Relaxed point defects in Li2ZnGeSe4 (I-4)

Each is one defect in a periodic cell, named by the atoms that it adds and removes. Nearby atoms may have rearranged, and its site needn't be the most stable one. Unless it was free, the lattice is the bulk crystal's, which may come from another functional.

Ge in place of one Se atom (Ge7Li12Se23Zn6, charge -2), relaxed in r2SCAN+rVV10:
48
Lattice="-8.7753 2.9251 -5.3687 -2.9251 8.7753 5.3687 2.9251 8.7753 -5.3687" pbc="T T T"
Li -5.916 11.851 -10.433
Li -5.756 8.795 -8.199
Li -6.298 14.441 -8.104
Se -7.15 7.295 -6.82
Se -4.478 10.418 -6.791
Se -7.426 12.966 -6.523
Li -2.733 8.972 -5.668
Ge -5.769 5.881 -5.395
Li -8.705 8.723 -5.379
Ge -5.863 11.623 -5.334
Li -8.803 14.684 -5.193
Se -4.169 7.372 -4.389
Se -7.114 16.187 -4.115
Se 1.252 7.254 -3.968
Se -1.351 10.349 -3.987
Se -4.492 13.057 -4.037
Se -7.16 10.187 -3.949
Ge -7.107 4.722 -3.764
Zn -5.708 8.453 -2.909
Zn -5.768 3.051 -2.755
Li -3.01 5.876 -2.765
Zn -5.9 14.626 -2.772
Li -8.864 11.634 -2.683
Zn -0.118 8.74 -2.612
Li -2.996 11.654 -2.587
Zn -0.025 14.826 -2.509
Se -7.096 6.621 -2.093
Se -4.245 15.938 -1.45
Se -4.463 9.977 -1.368
Se -7.37 13.238 -1.44
Se -4.264 4.287 -1.277
Se -1.604 7.354 -1.282
Se -1.518 13.271 -1.284
Se -1.44 1.668 -1.169
Se -10.303 10.341 -1.127
Ge -8.52 8.768 -0.23
Li -5.864 5.779 -0.081
Ge -3.024 8.732 0.028
Li -5.959 11.644 0.005
Ge -2.97 14.611 0.012
Ge -2.876 3.05 0.119
Se -4.337 13.187 1.322
Se -4.403 7.363 1.366
Se -1.679 10.158 1.356
Se -1.589 4.503 1.484
Se -7.378 10.193 1.488
Zn -2.916 11.776 2.747
Li -5.757 8.908 2.785

Ge in place of one Se atom (Ge7Li12Se23Zn6, charge -1, atomic moments summing to 0.5 μB), relaxed in r2SCAN+rVV10:
48
Lattice="-8.7753 2.9251 -5.3687 -2.9251 8.7753 5.3687 2.9251 8.7753 -5.3687" pbc="T T T"
Li -5.878 11.731 -10.398
Li -5.816 8.732 -8.234
Zn -2.908 11.669 -7.942
Li -6.286 14.678 -7.79
Se -7.195 7.286 -6.796
Se -4.555 10.343 -6.777
Se -7.436 12.941 -6.554
Li -2.704 8.947 -5.709
Ge -5.716 5.944 -5.453
Li -8.746 8.744 -5.385
Li -2.888 14.507 -5.357
Ge -5.903 11.616 -5.32
Ge 0.061 11.76 -5.246
Li -8.805 14.675 -5.203
Se -4.13 7.389 -4.405
Se -7.108 16.204 -4.144
Se 1.233 7.226 -3.964
Se -1.375 10.324 -4.008
Se -4.512 13.037 -4.046
Se -7.188 10.175 -3.942
Ge -6.971 4.795 -3.702
Zn -5.642 8.526 -2.938
Li -3.017 5.865 -2.769
Zn -5.883 14.654 -2.798
Li -8.878 11.643 -2.693
Zn -0.15 8.715 -2.635
Li -2.988 11.658 -2.598
Zn -0.07 14.823 -2.539
Se -6.92 6.604 -2.079
Se -7.376 13.268 -1.481
Se -4.222 15.938 -1.49
Se -4.454 10.011 -1.365
Se -4.263 4.256 -1.267
Se -1.631 7.352 -1.288
Se -1.52 13.261 -1.295
Se -10.319 10.33 -1.172
Se -1.384 1.625 -1.124
Ge -8.548 8.796 -0.264
Ge -3.031 8.741 0.024
Li -5.942 11.702 -0.045
Ge -2.976 14.6 -0.006
Se -1.67 10.159 1.338
Se -4.343 13.184 1.318
Se -4.43 7.4 1.368
Se -7.424 10.286 1.409
Se -1.612 4.485 1.459
Zn -2.927 11.744 2.721
Li -5.78 8.983 2.754

Ge in place of one Li atom (Ge7Li11Se24Zn6, charge +3), relaxed in r2SCAN+rVV10:
48
Lattice="-8.7753 2.9251 -5.3687 -2.9251 8.7753 5.3687 2.9251 8.7753 -5.3687" pbc="T T T"
Li -5.884 8.786 -8.016
Ge -5.846 14.63 -8.042
Zn -2.828 11.62 -7.906
Se -7.325 7.241 -6.713
Se -4.447 10.35 -6.682
Se -7.216 13.135 -6.746
Ge -5.858 5.993 -5.41
Li -2.908 8.748 -5.352
Li -8.707 8.873 -5.399
Ge 0.033 11.528 -5.448
Li -2.836 14.51 -5.383
Ge -5.723 11.738 -5.301
Ge -6.007 17.551 -5.278
Se 1.389 7.219 -4.053
Se -7.219 10.415 -4.052
Se -7.252 4.491 -3.957
Se -4.506 7.255 -3.984
Se -1.365 10.325 -4.022
Se -4.474 13.183 -3.974
Se -7.28 16.103 -3.974
Zn -0.035 8.714 -2.852
Zn -5.818 8.871 -2.811
Li -2.829 5.878 -2.72
Li -8.797 11.751 -2.679
Li -2.993 11.674 -2.646
Zn -5.877 14.646 -2.582
Zn -0.059 14.666 -2.569
Se -1.461 1.486 -1.405
Se -4.178 4.26 -1.354
Se -7.426 7.379 -1.364
Se -1.461 7.456 -1.358
Se -10.162 10.137 -1.356
Se -1.555 13.247 -1.367
Se -4.402 10.1 -1.294
Se -7.46 13.287 -1.277
Se -4.317 16.005 -1.329
Ge -2.913 8.764 -0.029
Li -5.883 11.73 0.015
Li -0.099 11.77 0.023
Ge -2.935 14.614 -0.017
Li -0.047 17.486 -0.025
Se -4.228 7.284 1.266
Se -7.457 10.142 1.316
Se -1.565 10.158 1.311
Se -4.281 13.217 1.311
Se -1.482 4.264 1.361
Li -5.827 8.692 2.6
Zn -2.922 11.696 2.61

Ge in place of one Zn atom (Ge7Li12Se24Zn5, charge +2), loosely relaxed in r2SCAN+rVV10:
48
Lattice="-8.7753 2.9251 -5.3687 -2.9251 8.7753 5.3687 2.9251 8.7753 -5.3687" pbc="T T T"
Li -5.874 8.839 -8.044
Se -7.282 13.083 -6.76
Se -7.251 7.233 -6.747
Se -4.468 10.427 -6.711
Ge -5.865 5.96 -5.359
Li -3.006 8.84 -5.378
Ge -5.975 11.687 -5.416
Ge -0.02 11.693 -5.365
Se -7.153 4.432 -4.13
Se 1.303 7.275 -4.073
Se -1.402 10.288 -4.061
Se -4.46 7.271 -4.022
Se -7.22 10.286 -4.011
Se -4.538 13.147 -4.024
Se -7.157 16.093 -3.999
Zn -5.831 2.986 -2.682
Li -8.731 5.813 -2.744
Zn -5.81 8.795 -2.674
Zn -0.072 8.777 -2.693
Li -8.811 11.653 -2.688
Ge -5.841 14.61 -2.679
Li -2.928 5.849 -2.648
Li -2.909 11.671 -2.645
Se -7.339 7.395 -1.367
Se -7.318 13.301 -1.361
Se -4.372 15.933 -1.35
Se -1.564 1.563 -1.344
Se -4.341 4.303 -1.309
Se -1.524 7.411 -1.322
Se -10.176 10.071 -1.276
Se -4.311 10.128 -1.314
Se -1.507 13.252 -1.338
Li -0.032 5.831 0.007
Li -5.777 5.929 -0.003
Ge -8.667 8.783 -0.03
Ge -2.911 8.762 0.02
Li -5.786 11.64 0.043
Li -0.058 11.621 -0.014
Ge -2.9 14.523 0.052
Se -1.564 4.281 1.349
Se -4.247 7.366 1.383
Se -7.41 10.177 1.379
Se -1.568 10.16 1.375
Se -4.3 13.201 1.379
Li -5.827 8.768 2.647
Zn -2.886 5.817 2.668
Zn -2.939 11.657 2.708
Li -2.955 8.783 5.321

Zn in place of one Li atom (Ge12Li23Se48Zn13, charge +1), relaxed in r2SCAN+rVV10:
96
Lattice="-8.7753 -8.7753 -5.3687 -8.7753 8.7753 5.3687 -5.8502 5.8502 -10.7374" pbc="T T T"
Se -13.087 -1.385 -14.753
Zn -14.625 -0.002 -13.416
Se -13.228 -4.274 -12.088
Se -13.24 1.537 -12.084
Se -19.076 1.565 -12.074
Ge -14.572 -2.913 -10.714
Li -11.664 -0.019 -10.723
Ge -14.67 2.916 -10.715
Ge -8.777 2.918 -10.744
Se -10.129 -4.318 -9.405
Se -13.249 -1.499 -9.381
Se -15.999 1.51 -9.378
Se -10.134 1.533 -9.397
Se -13.269 4.289 -9.413
Se -7.408 4.319 -9.406
Se -19.134 4.35 -9.405
Se -15.97 7.369 -9.406
Se -10.12 7.377 -9.39
Zn -8.771 0.006 -8.062
Li -5.852 2.914 -8.053
Zn -14.621 5.844 -8.062
Zn -8.77 5.834 -8.092
Li -17.531 8.772 -8.062
Li -11.703 8.777 -8.055
Li -11.68 -2.921 -8.049
Zn -14.623 0.006 -8.017
Li -17.567 2.942 -8.047
Li -11.681 2.933 -8.034
Zn -20.457 5.849 -8.015
Se -10.28 -7.225 -6.725
Se -16.143 -1.36 -6.701
Se -10.292 -1.347 -6.709
Se -13.09 1.362 -6.698
Se -7.257 1.359 -6.705
Se -16.144 4.496 -6.712
Se -10.265 4.512 -6.701
Se -18.941 7.219 -6.715
Se -13.09 7.195 -6.723
Se -7.237 7.235 -6.713
Se -16.148 10.348 -6.713
Li -8.759 -2.891 -5.383
Ge -17.546 0.001 -5.367
Ge -11.689 0.002 -5.361
Ge -5.85 0.007 -5.372
Li -20.466 2.919 -5.372
Li -14.624 2.927 -5.366
Ge -17.538 5.854 -5.37
Ge -11.693 5.853 -5.366
Li -14.616 8.773 -5.377
Ge -11.706 11.704 -5.366
Li -8.77 2.927 -5.349
Li -8.808 8.795 -5.347
Se -10.313 -4.465 -4.018
Se -13.031 -1.423 -4.028
Se -7.215 -1.391 -4.024
Se -16.182 1.391 -4.027
Se -10.352 1.401 -4.007
Se -4.495 1.406 -4.029
Se -13.055 4.452 -4.031
Se -7.192 4.492 -4.033
Se -16.192 7.254 -4.031
Se -10.34 7.25 -4.026
Se -13.05 10.301 -4.025
Zn -5.853 -2.913 -2.723
Li -14.612 -0.016 -2.695
Li -8.769 0.015 -2.674
Li -2.94 -0.019 -2.69
Zn -17.545 2.922 -2.719
Zn -11.712 2.932 -2.674
Zn -5.837 2.941 -2.688
Li -14.62 5.858 -2.692
Li -8.78 5.857 -2.671
Zn -11.696 8.774 -2.68
Zn -11.709 -2.921 -2.645
Se -16.048 4.296 -1.352
Se -10.17 -1.573 -1.344
Se -4.351 -1.587 -1.337
Se -13.261 1.577 -1.322
Se -7.363 1.591 -1.347
Se -10.181 4.28 -1.339
Se -4.287 4.283 -1.324
Se -13.228 7.422 -1.337
Se -10.168 10.126 -1.345
Li -11.705 0.014 -0.001
Li -5.862 0 -0.005
Ge -8.771 2.933 0
Ge -2.913 2.877 -0.02
Ge -14.637 2.974 -0.014
Li -5.845 5.843 0.01
Li -11.695 5.858 0
Se -7.416 4.325 1.346
Se -10.125 7.379 1.344
Se -13.274 4.321 1.35
Zn -8.772 5.854 2.68
Se -7.243 7.209 4.025
Li -8.785 8.747 5.351

Li in place of one Zn atom (Ge12Li25Se48Zn11, charge -1), relaxed in r2SCAN+rVV10:
96
Lattice="-8.7753 -8.7753 -5.3687 -8.7753 8.7753 5.3687 -5.8502 5.8502 -10.7374" pbc="T T T"
Se -13.053 -1.405 -14.763
Li -14.625 -0.006 -13.409
Se -19.074 1.574 -12.098
Se -13.249 1.584 -12.073
Ge -14.57 -2.941 -10.73
Li -17.513 0.027 -10.727
Li -11.747 -0.034 -10.725
Ge -14.686 2.93 -10.73
Ge -8.783 2.915 -10.735
Li -11.703 5.848 -10.722
Li -5.853 5.842 -10.734
Se -10.125 -4.335 -9.393
Se -13.261 -1.573 -9.397
Se -10.14 1.519 -9.397
Se -15.989 1.553 -9.399
Se -19.118 4.32 -9.407
Se -13.284 4.332 -9.416
Se -7.429 4.316 -9.397
Se -15.985 7.378 -9.393
Se -10.122 7.367 -9.386
Li -11.691 -2.916 -8.064
Li -14.625 -0.009 -8.057
Zn -8.793 -0.016 -8.053
Li -17.56 2.889 -8.062
Li -5.857 2.897 -8.081
Zn -20.482 5.825 -8.052
Zn -14.628 5.833 -8.061
Li -17.557 8.772 -8.052
Li -11.701 8.767 -8.053
Li -11.722 2.927 -8.045
Zn -8.756 5.856 -8.03
Se -10.304 -7.206 -6.702
Se -10.29 -1.354 -6.686
Se -7.253 1.344 -6.722
Se -13.068 1.358 -6.714
Se -4.456 4.444 -6.75
Se -16.155 4.483 -6.714
Se -10.304 4.499 -6.718
Se -18.953 7.191 -6.723
Se -13.107 7.197 -6.717
Se -7.225 7.186 -6.702
Se -16.152 10.336 -6.705
Ge -11.702 -5.847 -5.361
Li -14.655 -2.889 -5.392
Li -8.783 -2.93 -5.363
Ge -5.851 -0.005 -5.375
Ge -11.699 0.051 -5.378
Li -14.603 2.874 -5.387
Li -8.778 2.922 -5.376
Li -2.93 2.917 -5.369
Ge -17.552 5.838 -5.377
Ge -11.704 5.847 -5.369
Li -14.63 8.76 -5.372
Ge -11.696 11.691 -5.374
Se -7.201 4.432 -4.052
Se -10.346 -4.455 -4.014
Se -13.046 -1.385 -4.044
Se -7.204 -1.402 -4.032
Se -16.209 1.365 -4.031
Se -10.309 1.401 -4.002
Se -4.503 1.392 -4.023
Se -13.059 4.452 -4.022
Se -16.202 7.241 -4.03
Se -10.34 7.24 -4.035
Se -13.05 10.279 -4.042
Zn -11.702 -2.895 -2.696
Zn -5.873 -2.935 -2.67
Li -14.624 -0.013 -2.694
Li -8.748 0.012 -2.682
Li -2.945 0.002 -2.661
Zn -17.542 2.896 -2.701
Zn -11.692 2.92 -2.699
Zn -5.856 2.938 -2.687
Li -14.637 5.84 -2.684
Li -8.759 5.84 -2.681
Zn -11.686 8.767 -2.683
Se -10.17 -1.534 -1.38
Se -4.338 -1.577 -1.335
Se -13.227 1.57 -1.347
Se -7.361 1.576 -1.324
Se -16.038 4.267 -1.34
Se -10.185 4.276 -1.337
Se -4.321 4.281 -1.339
Se -13.229 7.412 -1.349
Se -7.416 7.406 -1.342
Se -10.193 10.111 -1.316
Li -11.697 -0.003 -0.011
Ge -14.626 2.92 -0.001
Ge -8.778 2.928 0.003
Li -11.704 5.848 0.01
Ge -8.784 8.712 -0.004
Se -13.28 4.324 1.347
Se -7.422 4.318 1.351
Se -10.171 7.372 1.384
Zn -8.786 5.848 2.68
Se -7.253 7.195 4.028
